Relaxed structures from a DFT study of O3 adsorbed on Ir(111) precovered with 3.1 acac per nm²

They can include metastable forms and reference structures, such as a clean host or a free molecule. Learned potentials proposed many of the starting structures, and made any amorphous part.

A slab (C25H35Ir150O13), relaxed in rev-vdW-DF2 with the first 100 atoms held:
223
Lattice="13.643 0 0 -6.8215 11.8152 0 0 0 30" pbc="T T F"
Ir 1.364 0.788 6
Ir 4.093 0.788 6
Ir 6.822 0.788 6
Ir 9.55 0.788 6
Ir 12.279 0.788 6
Ir 0 3.151 6
Ir 2.729 3.151 6
Ir 5.457 3.151 6
Ir 8.186 3.151 6
Ir 10.914 3.151 6
Ir -1.364 5.514 6
Ir 1.364 5.514 6
Ir 4.093 5.514 6
Ir 6.822 5.514 6
Ir 9.55 5.514 6
Ir -2.729 7.877 6
Ir 0 7.877 6
Ir 2.729 7.877 6
Ir 5.457 7.877 6
Ir 8.186 7.877 6
Ir -4.093 10.24 6
Ir -1.364 10.24 6
Ir 1.364 10.24 6
Ir 4.093 10.24 6
Ir 6.822 10.24 6
Ir 0 0 8.228
Ir 2.729 0 8.228
Ir 5.457 0 8.228
Ir 8.186 0 8.228
Ir 10.914 0 8.228
Ir -1.364 2.363 8.228
Ir 1.364 2.363 8.228
Ir 4.093 2.363 8.228
Ir 6.822 2.363 8.228
Ir 9.55 2.363 8.228
Ir -2.729 4.726 8.228
Ir 0 4.726 8.228
Ir 2.729 4.726 8.228
Ir 5.457 4.726 8.228
Ir 8.186 4.726 8.228
Ir -4.093 7.089 8.228
Ir -1.364 7.089 8.228
Ir 1.364 7.089 8.228
Ir 4.093 7.089 8.228
Ir 6.822 7.089 8.228
Ir -5.457 9.452 8.228
Ir -2.729 9.452 8.228
Ir 0 9.452 8.228
Ir 2.729 9.452 8.228
Ir 5.457 9.452 8.228
Ir 0 1.575 10.456
Ir 2.729 1.575 10.456
Ir 5.457 1.575 10.456
Ir 8.186 1.575 10.456
Ir 10.914 1.575 10.456
Ir -1.364 3.938 10.456
Ir 1.364 3.938 10.456
Ir 4.093 3.938 10.456
Ir 6.822 3.938 10.456
Ir 9.55 3.938 10.456
Ir -2.729 6.301 10.456
Ir 0 6.301 10.456
Ir 2.729 6.301 10.456
Ir 5.457 6.301 10.456
Ir 8.186 6.301 10.456
Ir -4.093 8.664 10.456
Ir -1.364 8.664 10.456
Ir 1.364 8.664 10.456
Ir 4.093 8.664 10.456
Ir 6.822 8.664 10.456
Ir -5.457 11.028 10.456
Ir -2.729 11.028 10.456
Ir 0 11.028 10.456
Ir 2.729 11.028 10.456
Ir 5.457 11.028 10.456
Ir 1.364 0.788 12.684
Ir 4.093 0.788 12.684
Ir 6.822 0.788 12.684
Ir 9.55 0.788 12.684
Ir 12.279 0.788 12.684
Ir 0 3.151 12.684
Ir 2.729 3.151 12.684
Ir 5.457 3.151 12.684
Ir 8.186 3.151 12.684
Ir 10.914 3.151 12.684
Ir -1.364 5.514 12.684
Ir 1.364 5.514 12.684
Ir 4.093 5.514 12.684
Ir 6.822 5.514 12.684
Ir 9.55 5.514 12.684
Ir -2.729 7.877 12.684
Ir 0 7.877 12.684
Ir 2.729 7.877 12.684
Ir 5.457 7.877 12.684
Ir 8.186 7.877 12.684
Ir -4.093 10.24 12.684
Ir -1.364 10.24 12.684
Ir 1.364 10.24 12.684
Ir 4.093 10.24 12.684
Ir 6.822 10.24 12.684
Ir 5.46 0.019 14.896
Ir 8.195 0.011 14.903
Ir 10.902 0.008 14.929
Ir 1.344 2.355 14.884
Ir 4.096 2.372 14.906
Ir 6.816 2.373 14.931
Ir 9.55 2.358 14.906
Ir 12.272 2.354 14.906
Ir -2.719 4.744 14.912
Ir 0.008 4.739 14.894
Ir 2.73 4.727 14.911
Ir 5.453 4.724 14.907
Ir 8.176 4.726 14.892
Ir -4.084 7.104 14.909
Ir -1.363 7.089 14.933
Ir 1.36 7.088 14.898
Ir 4.068 7.089 14.926
Ir 6.818 7.125 14.912
Ir -2.733 9.442 14.904
Ir -0.015 9.444 14.9
Ir 5.431 9.442 14.942
Ir 2.722 9.467 14.925
Ir 8.176 9.463 14.949
Ir -4.113 11.807 14.886
Ir 6.808 11.809 14.902
Ir 2.726 1.575 17.032
Ir 9.56 3.975 17.049
Ir 5.479 6.322 17.049
Ir 8.178 6.286 17.045
Ir -0.019 11.016 17.037
Ir -2.71 11.055 17.04
Ir 5.462 1.548 17.132
Ir 8.192 1.582 17.141
Ir 10.937 1.605 17.102
Ir -1.327 3.928 17.071
Ir 1.347 3.884 17.055
Ir 6.857 3.953 17.108
Ir 2.748 6.215 17.092
Ir -2.699 6.267 17.144
Ir -4.083 8.648 17.15
Ir 4.056 8.631 17.136
Ir -1.35 8.665 17.102
Ir 1.346 8.678 17.102
Ir 6.812 8.659 17.15
Ir 2.722 11.042 17.12
Ir 5.45 11.025 17.092
Ir -5.388 11.055 17.102
Ir 0.008 1.535 17.232
Ir 4.106 3.913 17.154
Ir 0.053 6.296 17.206
O 2.247 6.012 19.056
C 1.032 6.682 19.14
C 1.343 8.205 19.135
C 5.786 11.245 19.139
O -5.501 11.573 19.086
C 0.127 0.467 19.153
O 10.753 1.83 19.234
O 6.673 4.236 19.235
O -1.54 8.927 19.247
C 8.359 1.531 19.296
O 5.211 1.574 19.268
C 4.296 3.805 19.303
O -3.003 6.299 19.278
C -3.918 8.534 19.29
O 3.749 8.586 19.252
O 6.661 8.973 19.263
O 2.426 11.104 19.265
C 9.616 2.244 19.617
C 5.506 4.62 19.569
C -2.7 9.328 19.582
H 4.9 11.662 19.641
H 3.416 4.284 19.749
H 0.539 8.743 19.655
C 8.439 0.132 19.751
H 7.511 2.043 19.761
C 4.473 2.431 19.819
C -3.737 7.163 19.814
C 2.641 8.456 19.823
H -4.787 9.011 19.755
C 6.209 9.996 19.829
H 0.905 2.234 20.122
H -0.02 5.079 20.125
H 6.103 6.613 20.116
C 0.118 1.484 20.282
H -0.851 1.996 20.326
C 0.182 6.15 20.279
H 4.354 6.255 20.341
H -0.772 6.687 20.335
H -2.013 11.236 20.276
H 8.672 3.988 20.413
C 5.37 5.849 20.413
H -3.797 10.996 20.359
H 10.482 3.97 20.532
C -2.816 10.517 20.479
C 9.564 3.373 20.593
H 0.237 10.618 20.698
H 2.863 1.452 20.761
H 8.223 6.445 20.885
C 0.806 11.529 20.939
C 3.748 2.037 21.066
C 9.238 6.816 21.112
H 0.719 6.268 21.239
H 6.955 0.504 21.292
H 0.304 0.981 21.251
C 2.661 8.442 21.325
C 6.191 9.966 21.331
H 5.57 5.537 21.456
H -2.721 10.172 21.528
H 3.414 2.913 21.636
H 9.446 2.954 21.611
H 9.78 6.016 21.63
H 2.765 7.392 21.65
H 4.386 1.403 21.697
H 1.723 8.824 21.745
H 6.181 8.934 21.704
H 3.517 9.006 21.714
H 5.343 10.536 21.732
H 7.112 10.46 21.687
H 9.133 7.697 21.76
H 1.497 11.277 21.762
O 6.492 3.148 21.919
O 6.192 2.771 23.167
O 6 1.476 23.339

A slab (C25H35Ir150O13), relaxed in rev-vdW-DF2 with the first 100 atoms held:
223
Lattice="13.643 0 0 -6.8215 11.8152 0 0 0 30" pbc="T T F"
Ir 1.364 0.788 6
Ir 4.093 0.788 6
Ir 6.821 0.788 6
Ir 9.55 0.788 6
Ir 12.279 0.788 6
Ir 0 3.151 6
Ir 2.729 3.151 6
Ir 5.457 3.151 6
Ir 8.186 3.151 6
Ir 10.914 3.151 6
Ir -1.364 5.514 6
Ir 1.364 5.514 6
Ir 4.093 5.514 6
Ir 6.822 5.514 6
Ir 9.55 5.514 6
Ir -2.729 7.877 6
Ir 0 7.877 6
Ir 2.729 7.877 6
Ir 5.457 7.877 6
Ir 8.186 7.877 6
Ir -4.093 10.24 6
Ir -1.364 10.24 6
Ir 1.364 10.24 6
Ir 4.093 10.24 6
Ir 6.822 10.24 6
Ir 0 0 8.228
Ir 2.729 0 8.228
Ir 5.457 0 8.228
Ir 8.186 0 8.228
Ir 10.914 0 8.228
Ir -1.364 2.363 8.228
Ir 1.364 2.363 8.228
Ir 4.093 2.363 8.228
Ir 6.822 2.363 8.228
Ir 9.55 2.363 8.228
Ir -2.729 4.726 8.228
Ir 0 4.726 8.228
Ir 2.729 4.726 8.228
Ir 5.457 4.726 8.228
Ir 8.186 4.726 8.228
Ir -4.093 7.089 8.228
Ir -1.364 7.089 8.228
Ir 1.364 7.089 8.228
Ir 4.093 7.089 8.228
Ir 6.821 7.089 8.228
Ir -5.457 9.452 8.228
Ir -2.729 9.452 8.228
Ir 0 9.452 8.228
Ir 2.729 9.452 8.228
Ir 5.457 9.452 8.228
Ir 0 1.575 10.456
Ir 2.729 1.575 10.456
Ir 5.457 1.575 10.456
Ir 8.186 1.575 10.456
Ir 10.914 1.575 10.456
Ir -1.364 3.938 10.456
Ir 1.364 3.938 10.456
Ir 4.093 3.938 10.456
Ir 6.822 3.938 10.456
Ir 9.55 3.938 10.456
Ir -2.729 6.301 10.456
Ir 0 6.301 10.456
Ir 2.729 6.301 10.456
Ir 5.457 6.301 10.456
Ir 8.186 6.301 10.456
Ir -4.093 8.665 10.456
Ir -1.364 8.665 10.456
Ir 1.364 8.665 10.456
Ir 4.093 8.665 10.456
Ir 6.821 8.665 10.456
Ir -5.457 11.027 10.456
Ir -2.729 11.027 10.456
Ir 0 11.027 10.456
Ir 2.729 11.027 10.456
Ir 5.457 11.027 10.456
Ir 1.364 0.788 12.684
Ir 4.093 0.788 12.684
Ir 6.821 0.788 12.684
Ir 9.55 0.788 12.684
Ir 12.279 0.788 12.684
Ir 0 3.151 12.684
Ir 2.729 3.151 12.684
Ir 5.457 3.151 12.684
Ir 8.186 3.151 12.684
Ir 10.914 3.151 12.684
Ir -1.364 5.514 12.684
Ir 1.364 5.514 12.684
Ir 4.093 5.514 12.684
Ir 6.822 5.514 12.684
Ir 9.55 5.514 12.684
Ir -2.729 7.877 12.684
Ir 0 7.877 12.684
Ir 2.729 7.877 12.684
Ir 5.457 7.877 12.684
Ir 8.186 7.877 12.684
Ir -4.093 10.24 12.684
Ir -1.364 10.24 12.684
Ir 1.364 10.24 12.684
Ir 4.093 10.24 12.684
Ir 6.822 10.24 12.684
Ir 5.46 0.013 14.895
Ir 8.192 0.013 14.899
Ir 10.9 0.012 14.927
Ir 1.347 2.356 14.878
Ir 4.098 2.374 14.903
Ir 6.815 2.373 14.937
Ir 9.548 2.359 14.906
Ir 12.275 2.354 14.902
Ir -2.723 4.74 14.905
Ir 0.005 4.741 14.892
Ir 2.742 4.721 14.918
Ir 5.451 4.724 14.896
Ir 8.168 4.724 14.903
Ir -4.088 7.1 14.918
Ir -1.366 7.091 14.936
Ir 1.357 7.09 14.89
Ir 4.066 7.09 14.924
Ir 6.82 7.125 14.919
Ir -2.737 9.44 14.901
Ir -0.015 9.445 14.899
Ir 5.431 9.445 14.94
Ir -5.46 9.458 14.95
Ir 2.723 9.468 14.919
Ir -4.113 11.808 14.885
Ir 6.81 11.81 14.898
Ir 2.725 1.578 17.03
Ir 1.341 3.888 17.048
Ir 9.551 3.971 17.039
Ir 5.48 6.334 17.042
Ir -2.719 11.042 17.036
Ir -0.016 11.019 17.033
Ir 5.448 1.523 17.131
Ir 10.929 1.614 17.104
Ir -1.328 3.927 17.065
Ir 6.844 3.937 17.109
Ir 2.735 6.222 17.078
Ir -2.709 6.261 17.132
Ir 8.176 6.285 17.06
Ir 4.055 8.639 17.13
Ir -1.348 8.673 17.105
Ir 1.347 8.677 17.095
Ir 6.814 8.676 17.142
Ir 2.724 11.039 17.112
Ir 5.448 11.034 17.086
Ir -5.389 11.052 17.09
Ir 0.013 1.538 17.223
Ir 8.201 1.581 17.158
Ir 0.045 6.298 17.199
Ir -4.076 8.628 17.193
Ir 4.096 3.923 17.259
O 2.228 6.006 19.035
C 0.145 0.479 19.142
O 6.402 3.938 19.104
C 1.023 6.683 19.131
C 1.337 8.207 19.126
C 5.795 11.27 19.13
O -5.493 11.572 19.066
O 10.823 1.864 19.208
C 5.174 4.426 19.239
O -2.842 6.226 19.228
O 3.741 8.598 19.242
O 6.662 8.998 19.224
O -1.518 9.089 19.23
O 5.211 1.451 19.296
C 8.428 1.566 19.296
C 4.013 3.51 19.343
C -3.82 8.452 19.318
O 2.404 11.101 19.261
H 5.701 6.531 19.454
H 0.531 8.74 19.648
C -2.717 9.4 19.565
H 4.915 11.684 19.642
C 8.388 0.136 19.695
H 7.609 2.126 19.767
C 9.736 2.06 19.807
H 3.145 3.971 19.826
C 2.632 8.473 19.812
H -4.736 8.77 19.837
C 6.212 10.009 19.808
C 4.417 2.228 19.886
C -3.329 7.161 19.905
C 5.094 5.749 19.951
H 1.024 2.177 20.135
H -0.052 5.1 20.13
H 4.061 6.09 20.051
C 0.182 1.485 20.281
H -0.748 2.067 20.316
C 0.204 6.158 20.292
H -3.906 11.022 20.286
H -2.123 11.297 20.324
O 8.033 6.399 20.367
H -0.721 6.731 20.397
C -2.922 10.566 20.469
H 0.089 10.612 20.486
O 8.141 5.104 20.637
C 0.65 11.506 20.797
H 5.572 5.607 20.939
H 9.505 3.782 20.995
H 6.773 0.483 21.083
C 9.798 2.72 21.139
H 0.315 0.96 21.248
H 0.787 6.239 21.23
H 2.986 1.48 21.28
C 3.997 1.922 21.296
O 7.494 7.135 21.346
C 2.658 8.493 21.316
C 6.169 9.953 21.307
C -3.164 7.082 21.395
H 10.817 2.679 21.545
H -2.902 10.198 21.514
H 6.08 8.915 21.649
H -3.03 6.038 21.703
H 2.974 7.494 21.663
H -2.258 7.648 21.675
H 1.668 8.703 21.736
H 3.396 9.22 21.68
H 7.131 10.345 21.683
H 5.371 10.596 21.702
H 1.267 11.232 21.671
H 4.679 1.208 21.774
H 9.07 2.293 21.843
H 3.944 2.846 21.888
H -4.029 7.522 21.909

A slab (C25H35Ir150O10), relaxed in rev-vdW-DF2 with the first 100 atoms held:
220
Lattice="13.643 0 0 -6.8215 11.8152 0 0 0 30" pbc="T T F"
Ir 1.364 0.788 6
Ir 4.093 0.788 6
Ir 6.821 0.788 6
Ir 9.55 0.788 6
Ir 12.279 0.788 6
Ir 0 3.151 6
Ir 2.729 3.151 6
Ir 5.457 3.151 6
Ir 8.186 3.151 6
Ir 10.914 3.151 6
Ir -1.364 5.514 6
Ir 1.364 5.514 6
Ir 4.093 5.514 6
Ir 6.822 5.514 6
Ir 9.55 5.514 6
Ir -2.729 7.877 6
Ir 0 7.877 6
Ir 2.729 7.877 6
Ir 5.457 7.877 6
Ir 8.186 7.877 6
Ir -4.093 10.24 6
Ir -1.364 10.24 6
Ir 1.364 10.24 6
Ir 4.093 10.24 6
Ir 6.822 10.24 6
Ir 0 0 8.228
Ir 2.729 0 8.228
Ir 5.457 0 8.228
Ir 8.186 0 8.228
Ir 10.914 0 8.228
Ir -1.364 2.363 8.228
Ir 1.364 2.363 8.228
Ir 4.093 2.363 8.228
Ir 6.822 2.363 8.228
Ir 9.55 2.363 8.228
Ir -2.729 4.726 8.228
Ir 0 4.726 8.228
Ir 2.729 4.726 8.228
Ir 5.457 4.726 8.228
Ir 8.186 4.726 8.228
Ir -4.093 7.089 8.228
Ir -1.364 7.089 8.228
Ir 1.364 7.089 8.228
Ir 4.093 7.089 8.228
Ir 6.821 7.089 8.228
Ir -5.457 9.452 8.228
Ir -2.729 9.452 8.228
Ir 0 9.452 8.228
Ir 2.729 9.452 8.228
Ir 5.457 9.452 8.228
Ir 0 1.575 10.456
Ir 2.729 1.575 10.456
Ir 5.457 1.575 10.456
Ir 8.186 1.575 10.456
Ir 10.914 1.575 10.456
Ir -1.364 3.938 10.456
Ir 1.364 3.938 10.456
Ir 4.093 3.938 10.456
Ir 6.822 3.938 10.456
Ir 9.55 3.938 10.456
Ir -2.729 6.301 10.456
Ir 0 6.301 10.456
Ir 2.729 6.301 10.456
Ir 5.457 6.301 10.456
Ir 8.186 6.301 10.456
Ir -4.093 8.665 10.456
Ir -1.364 8.665 10.456
Ir 1.364 8.665 10.456
Ir 4.093 8.665 10.456
Ir 6.821 8.665 10.456
Ir -5.457 11.027 10.456
Ir -2.729 11.027 10.456
Ir 0 11.027 10.456
Ir 2.729 11.027 10.456
Ir 5.457 11.027 10.456
Ir 1.364 0.788 12.684
Ir 4.093 0.788 12.684
Ir 6.821 0.788 12.684
Ir 9.55 0.788 12.684
Ir 12.279 0.788 12.684
Ir 0 3.151 12.684
Ir 2.729 3.151 12.684
Ir 5.457 3.151 12.684
Ir 8.186 3.151 12.684
Ir 10.914 3.151 12.684
Ir -1.364 5.514 12.684
Ir 1.364 5.514 12.684
Ir 4.093 5.514 12.684
Ir 6.822 5.514 12.684
Ir 9.55 5.514 12.684
Ir -2.729 7.877 12.684
Ir 0 7.877 12.684
Ir 2.729 7.877 12.684
Ir 5.457 7.877 12.684
Ir 8.186 7.877 12.684
Ir -4.093 10.24 12.684
Ir -1.364 10.24 12.684
Ir 1.364 10.24 12.684
Ir 4.093 10.24 12.684
Ir 6.822 10.24 12.684
Ir -0.003 0.013 14.905
Ir 2.729 0.007 14.879
Ir 10.924 0.007 14.933
Ir -1.354 2.379 14.906
Ir 1.357 2.386 14.918
Ir 4.091 2.379 14.891
Ir 6.835 2.356 14.895
Ir 9.579 2.356 14.938
Ir -0.004 4.742 14.931
Ir 2.726 4.723 14.914
Ir 5.454 4.725 14.891
Ir 8.179 4.712 14.941
Ir -1.385 7.087 14.895
Ir 1.347 7.083 14.893
Ir 4.095 7.092 14.89
Ir 6.818 7.077 14.896
Ir -5.448 9.444 14.918
Ir -2.739 9.433 14.912
Ir 5.451 9.447 14.895
Ir -0.014 9.467 14.926
Ir 2.739 9.451 14.901
Ir -1.359 11.807 14.89
Ir 1.375 11.803 14.927
Ir 10.898 4.727 14.963
Ir 9.529 7.071 14.951
Ir 5.415 1.552 17.026
Ir 2.735 6.318 17.039
Ir 1.376 8.656 17.034
Ir 6.834 8.653 17.032
Ir 10.96 1.55 17.116
Ir 2.734 1.553 17.075
Ir 8.181 1.567 17.107
Ir 1.412 3.933 17.123
Ir 6.812 3.865 17.068
Ir 9.554 3.923 17.129
Ir -1.335 3.967 17.122
Ir -2.755 6.323 17.146
Ir 0.03 6.339 17.091
Ir 5.433 6.299 17.12
Ir 8.138 6.298 17.143
Ir -4.116 8.708 17.147
Ir -2.738 11.03 17.063
Ir 0.004 11.043 17.149
Ir 2.748 10.998 17.11
Ir 5.493 11.013 17.079
Ir -5.434 11.059 17.058
Ir 0.011 1.586 17.212
Ir 4.126 3.935 17.187
Ir 4.097 8.642 17.165
Ir -1.347 8.654 17.176
O 6.293 3.542 19.04
O 11.469 1.513 19.093
C -0.886 2.017 19.149
C 5.068 4.204 19.114
C 5.363 5.731 19.133
O -0.111 6.854 19.068
C -1.186 7.722 19.116
C 8.313 1.554 19.225
C -1.03 3.582 19.18
O 9.379 3.717 19.234
O 1.269 4.216 19.215
C -2.489 6.842 19.182
O 5.684 10.738 19.161
H 9.194 0.872 19.288
O 7.748 6.175 19.322
O -4.172 8.543 19.276
C 4.195 8.857 19.298
O 2.662 10.712 19.267
O -0.062 11.55 19.258
H -1.944 3.818 19.747
H 4.531 6.205 19.677
C 5.399 9.633 19.691
C 7.212 0.763 19.826
C 0.142 4.211 19.782
H -2.264 5.937 19.767
C -3.543 7.608 19.838
H 4.202 7.895 19.82
C 3.044 9.64 19.797
C 8.87 2.774 19.881
C 6.641 5.958 19.861
H -0.097 9.344 19.995
H 3.997 2.597 20.07
H 0.06 0.358 20.168
C 4.201 3.665 20.238
C -0.987 8.748 20.216
C -0.079 1.433 20.303
H 3.242 4.196 20.273
H -1.837 9.444 20.288
H 0.911 1.907 20.366
H 7.196 8.764 20.403
H 1.867 8.202 20.824
C 6.275 9.201 20.831
C 2.367 9.162 21.048
C 6.574 1.07 21.153
H 6.317 2.135 21.208
H 4.709 3.775 21.216
C 0.094 4.727 21.191
H -0.84 8.239 21.191
H 5.666 0.465 21.262
H -0.627 1.603 21.252
H -0.809 5.334 21.345
C -3.792 7.373 21.299
C 9.095 2.843 21.372
H 0.986 5.328 21.409
C 6.613 5.813 21.363
H 1.616 9.883 21.394
H 6.583 10.086 21.408
H 9.603 6.312 21.453
H 5.79 8.469 21.487
H 9.833 3.628 21.585
H 6.742 4.741 21.585
H 9.472 1.876 21.739
H -4.597 8.016 21.676
H 5.643 6.114 21.778
H 7.425 6.366 21.845
H 3.109 8.973 21.84
H 8.168 3.07 21.915
H 0.045 3.872 21.887
H -2.87 7.578 21.866
H 7.266 0.834 21.977
